Relaxed structures: Fm-3m La(111) on P6222 NbSi2(0001)

7 cells of La(111) on 4 of NbSi2(0001), with [2-31] along [11-20]; the film is strained by −2.7% and −2.7% in the plane and +3.5% along its normal. The learned potential PET-MAD placed the film on the substrate, for up to three pairs of terminations. DFT then relaxed up to 6 Å on each side of the interface, with the rest of the substrate held and the rest of the film rigid, and the same atoms of each slab alone.

The interface (La28Nb24Si48), relaxed in r2SCAN+rVV10:
100
Lattice="9.5691 0 0 -4.7846 8.2871 0 0 0 35.84" pbc="T T F"
Si -0.061 1.371 6.633
Si 4.723 1.371 6.633
Si 2.446 2.779 6.63
Si 7.231 2.779 6.63
Si -2.454 5.514 6.633
Si 2.331 5.514 6.633
Si 0.054 6.922 6.63
Si 4.839 6.922 6.63
Nb 2.393 0.003 6.693
Nb 7.178 0.003 6.693
Nb 0.001 4.147 6.693
Nb 4.786 4.147 6.693
Si 3.638 0.658 8.814
Si 8.423 0.658 8.814
Nb 1.192 2.074 8.829
Nb 5.977 2.074 8.829
Si -1.254 3.492 8.81
Si 3.531 3.492 8.81
Si 1.246 4.801 8.814
Si 6.031 4.801 8.814
Nb -1.2 6.218 8.829
Nb 3.585 6.218 8.829
Si -3.646 7.636 8.81
Si 1.138 7.636 8.81
Si 1.147 0.657 10.997
Si 5.932 0.657 10.997
Nb -1.196 2.074 10.996
Nb 3.589 2.074 10.996
Si 1.248 3.491 11
Si 6.032 3.491 11
Si -1.245 4.801 10.997
Si 3.54 4.801 10.997
Nb -3.588 6.218 10.996
Nb 1.196 6.218 10.996
Si -1.144 7.635 11
Si 3.64 7.635 11
Nb 2.386 0.001 13.213
Nb 7.174 0.001 13.188
Si -0.003 1.329 13.198
Si 4.755 1.284 13.165
Si 2.396 2.817 13.202
Si 7.206 2.861 13.166
Nb 0.005 4.145 13.212
Nb 4.786 4.144 13.189
Si -2.37 5.49 13.214
Si 2.388 5.45 13.201
Si -0.023 6.944 13.215
Si 4.789 6.982 13.201
Nb 5.976 2.078 15.255
Si 3.647 0.652 15.428
Si 8.434 0.651 15.381
Nb 1.195 2.074 15.4
Si -1.258 3.5 15.421
Si 3.526 3.501 15.393
Si 1.253 4.78 15.436
Si 6.036 4.876 15.353
Nb 3.585 6.215 15.377
Si 1.137 7.563 15.355
Si -3.65 7.656 15.436
Nb -1.196 6.22 15.508
Si 5.959 0.672 17.341
Si 5.998 3.486 17.337
Nb 8.282 2.026 17.522
Nb 3.681 2.126 17.538
Nb 1.194 6.18 17.566
Nb -3.586 6.26 17.56
Si 3.464 7.605 17.611
Si 1.183 0.757 17.687
Si 1.216 3.395 17.678
Si 3.703 4.847 17.652
Si -1.322 4.744 17.857
Si -1.081 7.695 17.863
La 6.188 0.247 20.06
La 5.752 3.924 20.054
La 2.69 1.187 20.248
La -0.348 2.939 20.198
La 4.779 7.645 20.206
La 2.35 4.715 20.281
La -1.122 6.19 20.638
La 0.688 0.996 23.405
La 6.841 2.253 23.504
La 0.01 4.542 23.451
La 2.674 6.977 23.496
La -0.739 8.21 23.503
La 3.425 3.379 23.585
La 6.077 5.74 23.553
La 8.334 0.521 26.489
La 4.917 1.704 26.489
La 1.499 2.888 26.489
La -1.918 4.072 26.489
La 4.233 5.256 26.489
La 0.816 6.44 26.489
La -2.602 7.624 26.489
La 6.284 0.127 29.44
La 2.866 1.31 29.44
La -0.551 2.494 29.44
La 5.6 3.678 29.44
La 2.183 4.862 29.44
La -1.235 6.046 29.44
La 4.917 7.23 29.44

The strained slab of Fm-3m La(111) alone (La28), relaxed in r2SCAN+rVV10:
28
Lattice="9.5691 0 0 -4.7846 8.2871 0 0 0 23.04" pbc="T T F"
La 3.134 0.827 7.337
La -0.313 2.025 7.336
La 2.386 4.349 7.305
La 5.843 3.195 7.352
La -1.019 5.564 7.379
La 5.202 6.75 7.363
La 1.708 7.955 7.359
La 1.247 0.467 10.22
La 3.937 2.811 10.238
La 3.315 6.354 10.207
La -0.128 7.522 10.233
La 7.389 1.641 10.281
La 0.544 4.022 10.287
La -2.883 5.19 10.27
La 5.176 1.089 13.289
La 1.759 2.272 13.289
La -1.659 3.456 13.289
La 4.493 4.64 13.289
La 1.075 5.824 13.289
La -2.342 7.008 13.289
La 3.809 8.192 13.289
La 3.126 0.695 16.24
La -0.292 1.879 16.24
La 5.86 3.062 16.24
La 2.442 4.246 16.24
La -0.975 5.43 16.24
La 5.176 6.614 16.24
La 1.759 7.798 16.24
